Relaxed crystal structures

NaEuAs (P-62m), relaxed in r2SCAN:
{"group": "P-62m", "cell": {"a": 7.695, "c": 4.527}, "sites": [["Eu", "3g", 0.5861, 0, 0.5], ["Na", "3f", 0.2431, 0, 0], ["As", "2c", "1/3", "2/3", 0], ["As", "1b", 0, 0, 0.5]]}

LiEuAs (P-6m2), relaxed in r2SCAN:
{"group": "P-6m2", "cell": {"a": 4.312, "c": 4.192}, "sites": [["Eu", "1a", 0, 0, 0], ["Li", "1f", "2/3", "1/3", 0.5], ["As", "1d", "1/3", "2/3", 0.5]]}

LiEuAs (P-62m), relaxed in r2SCAN:
{"group": "P-62m", "cell": {"a": 7.31, "c": 4.381}, "sites": [["Eu", "3g", 0.5797, 0, 0.5], ["Li", "3f", 0.2357, 0, 0], ["As", "2c", "1/3", "2/3", 0], ["As", "1b", 0, 0, 0.5]]}

CaEuAs (R3m), relaxed in r2SCAN:
{"group": "R3m", "cell": {"a": 4.393, "c": 19.39}, "sites": [["As", "3a", 0, 0, 0], ["Ca", "3a", 0, 0, 0.2601], ["Eu", "3a", 0, 0, 0.7503]]}
